Relaxed structures from a DFT study of the reaction Si-O + CH3OH → Si-OCH3 + H-O of one molecule with one Si-O bond in organosilicate glass (SiCOH) with two methyl groups to three Si (modelled as Si27C18O45H54)

They can include metastable forms, forms that only their symmetry keeps from distorting, and reference structures, such as a clean host or a free molecule. Many lattices were held, and may come from another functional. Learned potentials proposed many of the starting structures, and made any amorphous part.

A cell of the film after the gas was taken out (18 C, 54 H, 45 O and 27 Si atoms), relaxed in r2SCAN+rVV10:
144
Lattice="12.579 0.0609 0.2249 0.062 11.8359 0.0011 0.2299 -0.0009 12.4264" pbc="T T T"
O 11.973 0.13 0.244
H 2.923 4.291 0.221
H 7.353 8.243 0.15
C 6.495 8.919 0.245
Si 2.498 9.254 0.181
Si 4.363 11.793 0.328
H 9.002 5.935 0.519
O 3.381 10.548 0.595
Si 2.185 2.031 0.837
O 3.644 1.323 0.896
H 5.742 8.427 0.869
C 10.846 9.462 0.939
H 11.585 3.007 1.046
C 2.352 3.844 1.039
H 6 6.174 0.99
Si 7.017 10.512 1.008
Si 12.323 10.539 0.956
H 1.367 4.32 1.078
H 10.635 6.268 1.118
O 5.76 11.549 1.098
H 5.533 4.474 1.17
C 9.7 5.747 1.343
H 2.158 7.054 1.257
H 9.961 10 1.282
H 9.91 4.673 1.366
H 4.373 5.755 1.539
C 2.602 8.015 1.54
C 5.425 5.474 1.604
H 11 8.589 1.58
H 3.634 7.837 1.856
O 1.223 1.451 1.999
H 2.869 4.057 1.978
H 9.014 1.902 2.324
O 0.214 10.845 2.262
H 2.059 8.393 2.414
O 7.607 10.281 2.505
Si 8.977 6.271 2.948
O 8.497 7.819 2.869
Si 0.433 0.438 2.966
O 7.687 5.326 3.293
Si 6.056 5.452 3.328
C 8.836 1.741 3.394
H 8.433 0.73 3.504
O 11.618 1.208 3.593
Si 8.195 9.246 3.608
H 8.074 2.459 3.714
H 2.846 5.417 3.713
H 10.514 10.078 3.658
H 1.091 5.408 3.995
O 5.44 4.183 4.13
O 10.062 6.102 4.162
O 5.664 6.809 4.159
O 1.348 0.169 4.274
Si 10.4 1.994 4.316
O 10.78 3.586 4.375
C 9.726 9.887 4.392
C 2.07 5.443 4.482
O 7.04 8.988 4.74
H 4.989 1.306 4.981
O 1.944 2.621 5.019
H 2.16 6.408 4.995
H 9.553 10.805 4.959
H 10.097 9.126 5.088
Si 10.338 4.904 5.217
H 6.674 1.666 5.391
Si 6.375 7.648 5.356
Si 1.585 1.135 5.548
C 5.634 1.84 5.685
Si 5.303 3.64 5.671
Si 2.279 4.076 5.694
O 10.305 1.485 5.87
O 7.546 6.753 6.035
O 9.003 4.578 6.08
O 3.814 4.024 6.242
O 11.544 5.33 6.218
H 7.37 11.075 6.269
O 0.24 1.131 6.426
O 2.774 0.579 6.481
O 5.285 8.005 6.482
O 6.392 4.425 6.597
H 5.492 1.402 6.676
H 12.7 7.946 6.741
H 11.677 9.384 6.655
Si 7.732 5.316 6.791
O 1.239 4.267 6.946
Si 11.342 1.615 7.109
O 4.068 10.216 7.077
H 8.759 10.392 7.129
H 8.405 0.298 7.174
C 7.977 11.158 7.175
C 12.091 8.633 7.337
Si 12.232 4.552 7.492
Si 2.92 11.233 7.582
O 11.429 3.136 7.652
Si 4.847 8.949 7.711
O 1.51 10.468 7.655
H 11.256 8.064 7.757
O 10.828 0.604 8.254
Si 0.485 9.452 8.397
O 6.125 9.489 8.548
C 8.037 5.583 8.585
H 4.157 2.923 8.675
H 8.789 6.365 8.737
O 3.879 8.113 8.684
Si 6.931 10.911 8.654
O 5.816 0.317 8.781
O 3.287 11.822 9.042
H 8.386 4.669 9.075
C 12.051 5.462 9.072
H 7.116 5.908 9.081
H 12.576 6.419 9.079
H 2.467 5.49 9.281
H 10.996 5.637 9.303
O 1.327 8.435 9.347
O 12.052 10.395 9.545
Si 4.527 0.728 9.691
C 4.289 2.549 9.697
Si 11.407 11.868 9.681
Si 2.773 7.869 9.848
H 7.943 2.118 9.946
H 12.47 4.845 9.874
O 7.797 10.843 10.028
H 5.141 3.073 10.14
C 2.68 6.064 10.189
O 12.439 1.089 10.255
H 3.386 2.806 10.259
H 3.643 5.718 10.583
O 10.162 11.775 10.69
H 1.908 5.833 10.931
C 7.917 1.731 10.971
Si 8.587 11.826 11.055
O 4.797 0.114 11.169
O 3.249 8.673 11.181
H 6.888 1.8 11.336
H 8.531 2.386 11.598
H 6.3 9.07 11.674
Si 12.686 1.427 11.83
O 1.702 1.644 11.836
H 11.999 3.81 11.902
H 10.637 2.718 12.183
H 10.882 9.115 12.344
C 11.7 2.878 12.389
O 1.187 9.718 12.397
O 8.414 11.233 12.556

A cell of the film with the gas or its products, at a minimum along the reaction's path (19 C, 58 H, 46 O and 27 Si atoms), relaxed in r2SCAN+rVV10:
150
Lattice="12.0142 -0.9735 0.2358 -0.9962 12.2226 0.3549 0.2379 0.334 12.0871" pbc="T T T"
H 1.317 9.082 0.352
Si 1.984 5.626 0.498
O 0.588 6.432 0.499
C 5.343 -0.209 0.601
H 2.963 1.891 0.698
H 6.555 2.92 0.712
H 5.207 0.83 0.925
O 4.32 8.74 0.9
H 8.307 2.836 0.957
H 5.331 11.653 1.279
H 10.081 9.616 1.433
H 3.585 11.39 1.427
Si 11.174 5.532 1.493
H 9.222 11.154 1.568
O 7.903 5.948 1.688
O 2.369 5.16 1.996
O 10.783 4.057 2.075
C 9.779 10.403 2.132
H 11.394 0.989 2.154
H -0.587 8.724 2.315
H 9.67 1.295 2.371
Si 4.679 8.399 2.424
O 5.767 7.209 2.508
H 10.68 10.887 2.519
Si 7.307 6.894 2.844
C 10.647 1.357 2.863
C 11.248 6.724 2.883
H 1.559 9.654 2.909
O 8.134 8.269 2.971
O 5.238 9.743 3.12
O 3.376 7.902 3.243
H 7.277 3.596 3.304
H 0.037 7.418 3.339
H 3.401 2.631 3.361
Si 11.021 3.083 3.366
H 0.623 11.083 3.385
Si 2.078 4.717 3.533
H 10.32 6.703 3.46
Si 8.769 9.673 3.486
H 7.58 1.867 3.568
O 0.549 4.189 3.633
H 10.63 0.685 3.728
C 1.444 10.424 3.677
H 2.365 11.019 3.688
H 5.758 0.137 3.941
H 1.048 1.884 3.946
H 4.337 4.015 3.945
C 3.369 3.504 4.019
O 7.544 10.644 3.97
C 7.346 2.815 4.066
O 7.414 6.055 4.209
H 0.596 0.238 4.421
Si 6.024 10.276 4.443
H 6.363 2.707 4.537
O 2.196 6.001 4.54
O 10.059 3.539 4.593
H 2.251 0.806 4.686
C 1.202 1.11 4.697
Si 3.063 7.341 4.736
O 9.697 9.383 4.787
H 3.24 3.169 5.051
C 5.116 11.724 5.115
Si 8.636 3.217 5.32
Si 1.167 9.65 5.33
H 6.723 0.117 5.425
O -0.289 8.937 5.445
O 6.121 9.052 5.522
O 4.427 7.04 5.567
O 2.256 8.462 5.562
Si 7.973 6.079 5.727
H 4.239 11.381 5.678
O 9.326 6.949 5.802
Si 10.169 8.322 5.908
O 8.244 4.559 6.176
Si 0.657 1.627 6.373
O 8.747 1.99 6.363
Si 5.607 7.79 6.396
O 1.328 10.744 6.508
H 7.82 11.055 6.479
O 11.059 0.802 6.597
O 6.826 6.75 6.647
O 1.323 3.04 6.852
H 1.097 6.168 7.044
H 5.95 3.91 7.083
H 4.375 4.705 7.067
Si 9.565 0.878 7.224
O 1.077 0.475 7.444
O 9.992 8.996 7.36
C 7.756 11.46 7.492
C 5.01 4.019 7.632
H 2.749 5.83 7.567
H 4.511 3.043 7.658
C 1.698 5.73 7.847
H 6.705 11.486 7.8
H 4.115 0.172 7.866
O 5.121 8.252 7.864
Si 0.958 11.34 7.985
H 8.288 10.758 8.14
Si 1.175 3.997 8.169
H 11.225 6.346 8.276
O 9.621 1.342 8.782
O 11.629 3.056 8.85
H 1.533 6.325 8.754
O 0.027 10.265 8.784
C 2.537 11.704 8.844
Si 10.56 8.629 8.855
H 9.637 6.363 9.043
H 3.141 10.805 9.001
C 10.639 6.808 9.077
Si 5.403 4.58 9.345
O 2.039 3.301 9.364
Si 5.598 7.797 9.357
O 5.483 6.198 9.486
O 7.119 8.294 9.61
Si 10.426 2.407 9.715
O 6.827 3.905 9.744
H 2.385 12.186 9.813
O 9.537 9.349 9.892
H 11.094 6.523 10.031
O 9.424 3.616 10.108
O 4.328 4.041 10.443
O 4.625 8.551 10.4
H 7.36 11.392 10.434
Si 8.12 9.074 10.638
H 1.575 9.26 10.678
H 6.06 0.527 10.822
Si 2.823 3.529 10.765
Si 8.031 4.025 10.815
H 11.667 0.693 10.956
C 11.043 1.552 11.225
O 8.12 5.595 11.226
C 7.402 10.652 11.24
O 5.403 -0.017 11.278
H 3.447 1.209 11.358
C 2.181 9.531 11.548
H 2.468 10.583 11.457
O 2.054 4.691 11.611
H 6.389 10.497 11.625
Si 3.69 8.505 11.722
H 10.207 1.185 11.829
C 2.821 1.999 11.782
H 11.632 2.237 11.844
H 1.8 1.619 11.892
O 8.43 8.101 11.913
O 3.371 6.938 12.024
H 8.023 11.064 12.041
H 7.73 1.924 12.088
C 7.742 2.995 12.318
Si 8.768 6.577 12.31
O 10.358 6.32 12.43

A cell of the film with the gas or its products, at a minimum along the reaction's path (19 C, 58 H, 46 O and 27 Si atoms), relaxed in r2SCAN+rVV10:
150
Lattice="12.0142 -0.9735 0.2358 -0.9962 12.2226 0.3549 0.2379 0.334 12.0871" pbc="T T T"
H 6.345 2.949 0.424
O 0.586 6.304 0.383
H 1.278 9 0.359
H 3.215 1.668 0.537
Si 2.018 5.563 0.477
H 8.061 2.838 0.889
O 4.285 8.752 0.87
C 5.379 -0.001 0.958
H 6.361 -0.45 1.143
Si 11.205 5.484 1.427
H 10.127 9.587 1.419
H 3.627 11.438 1.396
H 9.205 11.093 1.477
O 7.916 5.934 1.667
O 5.056 0.99 1.938
H 5.756 1.658 1.935
O 2.356 5.18 2.004
O 10.789 4.043 2.069
C 9.777 10.386 2.082
H 11.411 0.98 2.153
H -0.486 8.708 2.163
H 9.687 1.291 2.35
O 5.768 7.213 2.425
Si 4.669 8.395 2.391
H 10.649 10.918 2.472
C 11.345 6.723 2.771
Si 7.297 6.888 2.805
C 10.657 1.347 2.855
O 8.134 8.255 2.941
H 1.617 9.683 2.876
O 5.228 9.729 3.103
H 0.143 7.431 3.221
O 3.378 7.876 3.212
H 3.429 2.634 3.32
H 7.312 3.554 3.254
H 0.609 11.067 3.334
Si 11.029 3.074 3.363
H 10.427 6.737 3.367
Si 8.764 9.668 3.439
Si 2.084 4.709 3.536
H 7.619 1.824 3.559
O 0.553 4.185 3.638
C 1.452 10.444 3.643
H 10.627 0.674 3.718
H 2.343 11.084 3.676
H 1.059 1.878 3.926
H 4.343 4.022 3.929
O 7.54 10.648 3.908
H 5.698 0.099 3.984
C 7.362 2.781 4.028
C 3.382 3.495 3.994
O 7.358 6.055 4.179
H 0.612 0.233 4.403
Si 6.029 10.276 4.414
H 6.369 2.673 4.475
O 2.211 5.991 4.545
O 10.059 3.529 4.584
H 2.265 0.808 4.665
C 1.214 1.107 4.678
Si 3.07 7.339 4.716
O 9.691 9.385 4.743
H 3.262 3.142 5.021
C 5.127 11.699 5.133
Si 8.632 3.209 5.3
Si 1.16 9.648 5.282
H 6.761 0.098 5.412
O -0.296 8.926 5.376
O 4.44 7.063 5.545
O 2.255 8.468 5.524
O 6.167 9.045 5.484
Si 7.956 6.075 5.685
O 9.319 6.934 5.722
H 4.3 11.325 5.75
Si 10.163 8.307 5.848
O 8.221 4.556 6.134
Si 0.663 1.626 6.351
O 8.741 1.993 6.357
Si 5.626 7.808 6.371
O 1.293 10.728 6.477
H 7.847 11.056 6.483
O 11.066 0.819 6.569
O 6.835 6.756 6.633
O 1.336 3.031 6.843
H 4.826 4.823 6.808
H 1.193 6.164 7.04
H 5.8 3.39 7.147
Si 9.578 0.891 7.214
O 9.98 8.963 7.307
O 1.069 0.468 7.425
H 4.067 3.391 7.519
C 4.973 4.006 7.519
H 2.839 5.735 7.514
C 7.776 11.469 7.493
C 1.793 5.699 7.828
O 5.135 8.29 7.831
H 6.724 11.496 7.791
H 4.106 0.116 7.862
Si 0.926 11.319 7.953
Si 1.204 3.991 8.159
H 11.241 6.338 8.241
H 8.307 10.775 8.15
H 1.686 6.306 8.736
O 9.657 1.366 8.768
O 11.659 3.09 8.84
Si 10.528 8.605 8.81
O -0.012 10.255 8.757
C 2.512 11.645 8.821
H 9.635 6.325 8.971
C 10.628 6.785 9.032
H 3.095 10.73 8.962
Si 5.405 4.574 9.225
Si 5.553 7.787 9.327
O 2.05 3.274 9.355
O 5.367 6.191 9.412
O 6.892 4.012 9.557
O 7.08 8.227 9.635
Si 10.454 2.436 9.701
O 9.487 9.323 9.832
H 2.347 12.112 9.794
H 11.067 6.501 9.993
O 9.449 3.644 10.093
O 4.408 3.935 10.347
O 4.575 8.55 10.366
H 7.149 11.296 10.386
Si 8.095 9.041 10.62
Si 2.905 3.447 10.722
Si 8.02 4.063 10.712
H 1.513 9.172 10.685
H 11.697 0.732 10.955
H 3.376 1.061 11.13
C 11.071 1.591 11.217
O 8.107 5.613 11.191
C 7.354 10.613 11.216
C 2.124 9.462 11.545
H 2.359 10.526 11.45
O 2.194 4.586 11.64
C 2.909 1.881 11.681
Si 3.663 8.475 11.704
H 6.418 10.414 11.747
H 10.233 1.229 11.823
H 11.659 2.281 11.832
H 1.881 1.587 11.915
H 7.587 1.943 11.903
O 8.463 8.099 11.904
H 8.039 11.119 11.903
H 5.59 0.746 12.029
O 3.386 6.905 12.013
C 7.585 3.007 12.161
Si 8.78 6.566 12.287
O 10.364 6.276 12.389

A cell of the film with the gas or its products, at a minimum along the reaction's path (19 C, 58 H, 46 O and 27 Si atoms), relaxed in r2SCAN+rVV10:
150
Lattice="12.0142 -0.9735 0.2358 -0.9962 12.2226 0.3549 0.2379 0.334 12.0871" pbc="T T T"
O 0.407 5.773 0.259
Si 2.82 9.137 0.349
H 5.57 3.218 0.44
H 3.605 2.189 0.488
Si 1.954 6.195 0.469
H 1.842 2.37 0.588
H 0.775 10.473 0.669
H 7.094 2.501 0.971
H 10.226 9.473 1.124
O 4.175 8.9 1.201
C 1.693 10.292 1.236
Si 11.058 5.174 1.304
H 9.352 10.993 1.318
H 2.18 11.261 1.4
H -0.507 8.521 1.496
O 7.721 5.898 1.587
C 9.967 10.259 1.84
O 2.34 6.152 2.043
H 0.109 1.986 2.127
O 10.672 3.886 2.223
H 1.412 9.888 2.213
H 10.885 10.759 2.162
C 11.29 6.671 2.349
H 10.38 0.976 2.628
H 3.297 3.053 2.617
O 5.762 7.335 2.59
H 4.497 4.354 2.728
Si 4.798 8.631 2.651
Si 7.306 6.901 2.771
H 0.089 7.524 2.837
O 8.239 8.219 2.812
H 10.378 6.869 2.915
C 11.335 1.268 3.079
H 7.892 3.609 3.088
O 5.623 9.954 3.07
C 3.622 3.908 3.216
Si 9.066 9.55 3.272
H 8.054 1.861 3.35
Si 2.312 5.197 3.362
Si 11.326 3.067 3.478
O 0.815 4.594 3.533
O 3.633 8.38 3.743
C 7.787 2.81 3.829
O 8.003 10.624 3.906
H 6.14 0.207 3.991
H 11.471 0.663 3.981
H 6.734 2.755 4.121
O 7.471 6.041 4.12
H 2.434 10.656 4.149
H 3.936 3.537 4.195
O 10.123 9.145 4.437
Si 6.467 10.386 4.4
H 1.657 1.667 4.542
O 2.621 6.137 4.656
H 1 11.534 4.715
C 6.661 -0.354 4.772
O 10.416 3.355 4.793
C 1.886 10.977 5.038
Si 3.388 7.489 5.082
H 7.35 0.32 5.281
Si 8.874 3.146 5.279
H 1.826 3.211 5.388
O 9.708 6.699 5.366
O 6.475 9.118 5.425
C 1.86 2.126 5.512
Si 8.242 6.037 5.541
O 0.035 8.848 5.465
Si 10.454 8.113 5.633
H 2.525 11.667 5.598
H 2.88 1.857 5.808
O 4.807 7.112 5.769
H 4.917 11.539 5.857
O 8.405 4.517 6.04
O 2.516 8.377 6.107
Si 1.381 9.542 6.082
O 8.764 1.945 6.361
Si 6.077 7.906 6.415
H 8.292 10.957 6.446
H 6.008 4.034 6.529
H 4.276 4.374 6.627
H 0.722 5.384 6.61
O 7.332 6.889 6.567
O 11.168 1.02 6.672
Si 0.686 1.651 6.84
O 9.927 8.725 7.025
H 4.902 2.785 7.125
C 5.105 3.862 7.121
H 2.385 5.099 7.14
Si 9.641 0.884 7.232
C 8.053 11.384 7.423
C 1.372 5.317 7.489
O -0.227 12.28 7.489
O 1.123 10.024 7.614
H 6.982 11.269 7.615
O 5.69 8.469 7.87
H 1.409 6.301 7.969
O 1.068 2.51 8.175
H 11.352 6.308 8.201
H 8.58 10.778 8.164
H 9.672 5.842 8.485
Si 0.253 11.094 8.493
Si 9.952 8.281 8.598
Si 0.799 4.052 8.685
O 9.558 1.253 8.813
Si 5.376 4.455 8.84
C 10.464 6.53 8.802
O 5.571 6.06 8.905
H 2.963 0.304 9.122
O 11.22 3.252 9.198
Si 5.273 7.613 9.204
O 8.463 8.551 9.168
O 10.977 9.327 9.334
O 6.714 3.74 9.424
O 3.697 7.753 9.49
O 4.151 4.016 9.81
H 10.708 6.292 9.843
H 4.827 11.1 9.805
Si 10.171 2.253 9.941
H 3.408 8.595 9.884
C 1.182 11.869 9.865
H 1.484 0.27 10.084
O 1.543 4.193 10.113
O 6.186 8.193 10.423
H 1.636 11.133 10.525
H 7.34 11.168 10.458
O 8.984 3.124 10.584
Si 7.715 8.729 10.595
Si 7.543 3.79 10.813
C 4.382 11.169 10.802
Si 2.956 4.125 10.887
H 3.824 12.109 10.882
H 11.708 0.595 10.974
O 3.504 10.056 10.971
O 7.765 5.359 11.191
C 7.819 10.475 11.155
H 8.879 10.745 11.203
C 10.96 1.317 11.316
H 2.795 1.74 11.38
H 5.179 11.149 11.551
O 8.527 7.819 11.684
O 3.136 5.497 11.756
H 10.187 0.778 11.872
H 6.299 1.959 11.912
H 11.446 2.018 12.003
C 2.931 2.642 11.986
O 2.352 8.064 12.081
C 6.662 2.951 12.199
Si 8.604 6.29 12.19
H 7.387 10.615 12.152
O 10.131 5.768 12.289

A cell of the film after the reaction (19 C, 58 H, 46 O and 27 Si atoms), relaxed in r2SCAN+rVV10:
150
Lattice="12.0142 -0.9735 0.2358 -0.9962 12.2226 0.3549 0.2379 0.334 12.0871" pbc="T T T"
H 5.743 2.637 0.22
O 0.379 5.797 0.205
Si 1.927 6.21 0.437
Si 2.79 9.164 0.357
H 7.385 2.237 0.742
H 3.661 2.287 0.679
H 1.896 2.436 0.719
H 0.734 10.484 0.666
H 10.162 9.507 1.127
O 4.148 8.949 1.211
C 1.645 10.303 1.243
Si 11.037 5.185 1.271
H 9.317 11.038 1.369
H 2.124 11.273 1.424
H -0.558 8.537 1.486
O 7.733 5.897 1.649
C 9.93 10.283 1.864
O 2.299 6.141 2.014
H 0.043 1.974 2.125
O 10.667 3.889 2.185
H 1.352 9.888 2.212
H 10.864 10.759 2.175
C 11.265 6.674 2.329
H 10.312 1.01 2.607
O 5.743 7.361 2.563
H 4.456 4.36 2.675
Si 4.786 8.66 2.651
H 3.296 3.02 2.772
Si 7.278 6.918 2.801
H 0.075 7.533 2.805
H 10.356 6.847 2.91
O 8.219 8.229 2.853
C 11.269 1.277 3.069
H 7.83 3.588 3.084
O 5.627 9.971 3.08
C 3.621 3.946 3.252
Si 2.28 5.21 3.348
Si 9.051 9.558 3.304
H 8.006 1.844 3.363
Si 11.295 3.079 3.458
O 0.792 4.584 3.517
O 3.625 8.404 3.747
C 7.742 2.797 3.835
H 11.378 0.67 3.972
O 7.995 10.629 3.957
H 6.094 0.185 4.064
H 6.693 2.741 4.144
H 2.347 10.615 4.136
H 3.994 3.695 4.249
O 7.388 6.067 4.161
H 1.575 1.588 4.394
Si 6.453 10.383 4.429
O 10.123 9.14 4.452
O 2.564 6.176 4.627
H 0.932 11.51 4.725
C 6.639 -0.376 4.83
O 10.376 3.394 4.761
C 1.822 10.952 5.033
Si 3.359 7.502 5.075
H 1.842 3.122 5.227
H 7.33 0.303 5.33
Si 8.846 3.152 5.27
C 1.848 2.037 5.351
O 9.651 6.697 5.372
O 6.457 9.096 5.432
O -0.004 8.809 5.503
H 2.874 1.735 5.588
Si 8.188 6.032 5.566
H 2.48 11.64 5.57
Si 10.419 8.097 5.65
O 4.774 7.102 5.762
H 4.915 11.5 5.928
O 8.356 4.508 6.042
O 2.499 8.383 6.113
Si 1.342 9.525 6.098
O 8.784 1.943 6.348
H 5.063 4.601 6.415
Si 6.039 7.894 6.425
H 8.326 10.96 6.492
O 11.209 1.051 6.648
O 7.287 6.873 6.612
Si 0.731 1.629 6.747
H 0.996 5.491 6.672
H 5.75 3.04 6.902
O 9.882 8.713 7.037
H 4.018 3.353 7.119
Si 9.689 0.913 7.226
C 5.013 3.806 7.165
H 2.65 5.167 7.203
O -0.234 12.266 7.444
C 8.102 11.408 7.462
C 1.631 5.353 7.554
O 1.098 10.011 7.632
H 7.033 11.3 7.67
O 5.633 8.472 7.868
O 1.241 2.502 8.029
H 1.652 6.297 8.112
H 8.636 10.818 8.211
H 11.384 6.343 8.273
H 9.7 5.843 8.473
Si 0.227 11.102 8.485
Si 0.994 4.011 8.627
Si 9.923 8.287 8.614
O 9.632 1.318 8.801
C 10.463 6.545 8.831
Si 5.387 4.447 8.857
O 5.468 6.063 8.898
H 2.954 0.304 9.101
O 11.412 3.239 9.074
Si 5.206 7.621 9.203
O 8.434 8.544 9.194
O 6.806 3.82 9.332
O 10.941 9.355 9.33
O 3.634 7.798 9.489
H 4.776 11.175 9.829
C 1.151 11.9 9.849
Si 10.29 2.367 9.858
H 10.66 6.303 9.88
H 3.363 8.648 9.879
H 1.462 0.336 10.04
O 4.294 3.946 9.953
O 1.665 4.028 10.099
O 9.173 3.408 10.359
O 6.133 8.185 10.416
H 1.576 11.172 10.537
H 7.283 11.154 10.486
H 4.766 -0.067 10.573
Si 7.662 8.715 10.609
Si 7.655 3.795 10.709
C 4.336 11.223 10.829
Si 3.033 4.088 10.949
O 3.469 10.097 10.983
H 11.7 0.709 11.05
C 7.758 10.459 11.184
H 8.816 10.737 11.246
C 10.958 1.467 11.32
O 7.668 5.312 11.3
H 6.845 1.623 11.546
H 2.903 1.741 11.594
H 5.135 11.197 11.574
O 3.116 5.527 11.715
O 8.448 7.795 11.705
H 10.136 0.966 11.845
H 11.425 2.174 12.013
C 6.96 2.631 11.958
C 3.003 2.683 12.145
O 2.337 8.086 12.081
Si 8.553 6.274 12.229
H 7.312 10.589 12.177
O 10.09 5.775 12.275

A cell of the film after the gas was taken out (18 C, 54 H, 45 O and 27 Si atoms), relaxed in r2SCAN+rVV10:
144
Lattice="12.0142 -0.9735 0.2358 -0.9962 12.2226 0.3549 0.2379 0.334 12.0871" pbc="T T T"
H 6.117 2.772 0.315
O 0.536 6.065 0.278
H 1.159 8.85 0.3
H 3.589 1.588 0.506
Si 2.024 5.481 0.526
H 7.798 2.444 0.769
O 4.157 8.695 0.901
Si 11.208 5.384 1.383
H 10.001 9.66 1.355
H 9.272 11.255 1.585
O 7.95 5.958 1.756
H -0.464 8.696 1.885
O 2.298 5.364 2.11
C 9.781 10.436 2.096
O 10.777 4.028 2.174
H 11.419 0.967 2.367
O 5.779 7.274 2.412
C -0.565 7.717 2.364
Si 4.646 8.427 2.405
H 9.695 1.296 2.534
H 10.729 10.827 2.477
Si 7.293 6.942 2.844
H 1.565 9.739 2.898
C 10.66 1.361 3.048
H 0.325 7.543 2.978
O 8.137 8.306 2.979
O 5.226 9.809 3.012
H 3.374 2.723 3.289
H 7.365 3.613 3.345
H 10.594 6.786 3.283
O 3.421 7.931 3.333
H 0.709 11.203 3.412
Si 11.032 3.106 3.495
Si 8.758 9.731 3.453
Si 2.077 4.801 3.619
H 7.65 1.891 3.672
O 0.564 4.239 3.743
C 1.498 10.497 3.683
H 2.448 11.043 3.695
H 5.755 0.24 3.859
H 10.617 0.716 3.931
H 4.355 4.068 3.897
O 7.523 10.711 3.894
C 3.384 3.565 3.988
H 1.084 1.975 4.078
C 7.399 2.852 4.132
O 7.298 6.134 4.235
Si 5.996 10.353 4.343
H 0.625 0.317 4.498
H 6.397 2.761 4.562
O 10.084 3.606 4.715
O 2.229 6.042 4.67
H 2.274 0.877 4.809
C 1.225 1.18 4.809
Si 3.083 7.396 4.826
O 9.672 9.478 4.773
H 3.298 3.18 5.007
C 5.092 11.801 5.019
Si 1.165 9.709 5.317
H 6.697 0.164 5.357
Si 8.645 3.298 5.416
O -0.3 9.004 5.356
O 6.078 9.145 5.443
O 2.247 8.528 5.608
H 4.203 11.456 5.562
Si 7.949 6.174 5.716
O 9.335 6.997 5.681
O 4.435 7.113 5.677
Si 10.16 8.375 5.847
O 8.205 4.665 6.206
Si 5.633 7.93 6.41
Si 0.649 1.658 6.487
O 8.756 2.113 6.509
O 1.272 10.795 6.51
H 7.786 11.187 6.487
O 11.056 0.876 6.681
O 6.879 6.923 6.673
H 5.87 3.792 6.932
H 4.459 4.847 6.851
O 1.34 3.038 7.022
H 1.2 6.145 7.239
Si 9.563 0.953 7.318
O 9.966 8.992 7.322
O 1.019 0.461 7.532
H 4.295 3.209 7.503
C 4.955 4.084 7.455
C 7.727 11.552 7.517
H 2.824 5.787 7.83
H 6.675 11.588 7.819
O 5.182 8.464 7.866
H 4.059 0.141 7.986
Si 0.897 11.318 8.011
C 1.762 5.7 8.067
H 8.241 10.814 8.14
H 11.104 6.303 8.226
Si 1.2 3.973 8.356
Si 10.499 8.601 8.823
O -0.021 10.204 8.768
O 9.643 1.352 8.893
C 2.47 11.632 8.902
O 11.652 3.061 9.025
H 1.563 6.297 8.965
H 9.512 6.362 8.983
C 10.527 6.776 9.03
H 3.068 10.722 9.009
Si 5.419 4.654 9.149
O 5.385 6.27 9.306
Si 5.558 7.865 9.338
O 2.04 3.235 9.547
O 6.904 4.077 9.466
O 7.077 8.273 9.7
Si 10.416 2.419 9.852
O 9.49 9.339 9.863
H 2.28 12.048 9.893
H 10.967 6.464 9.982
O 9.399 3.627 10.213
O 4.432 4.064 10.3
O 4.548 8.548 10.399
H 7.154 11.269 10.546
H 1.464 9.078 10.622
Si 7.914 4.002 10.73
Si 8.125 9.03 10.689
Si 3.049 3.395 10.805
H 4.067 1.163 11.019
H 11.609 0.705 11.147
O 7.962 5.51 11.339
C 10.997 1.582 11.386
C 7.42 10.586 11.359
C 2.033 9.356 11.514
H 2.243 10.428 11.464
C 3.373 1.769 11.608
H 7.245 1.795 11.608
H 2.449 1.199 11.748
Si 3.595 8.414 11.704
O 2.374 4.368 11.922
O 8.514 8.018 11.908
H 10.145 1.253 11.99
H 11.597 2.269 11.993
C 7.335 2.809 12.013
O 3.335 6.829 11.962
H 6.522 10.389 11.954
H 8.149 11.098 11.993
Si 8.751 6.482 12.336
O 10.321 6.109 12.367
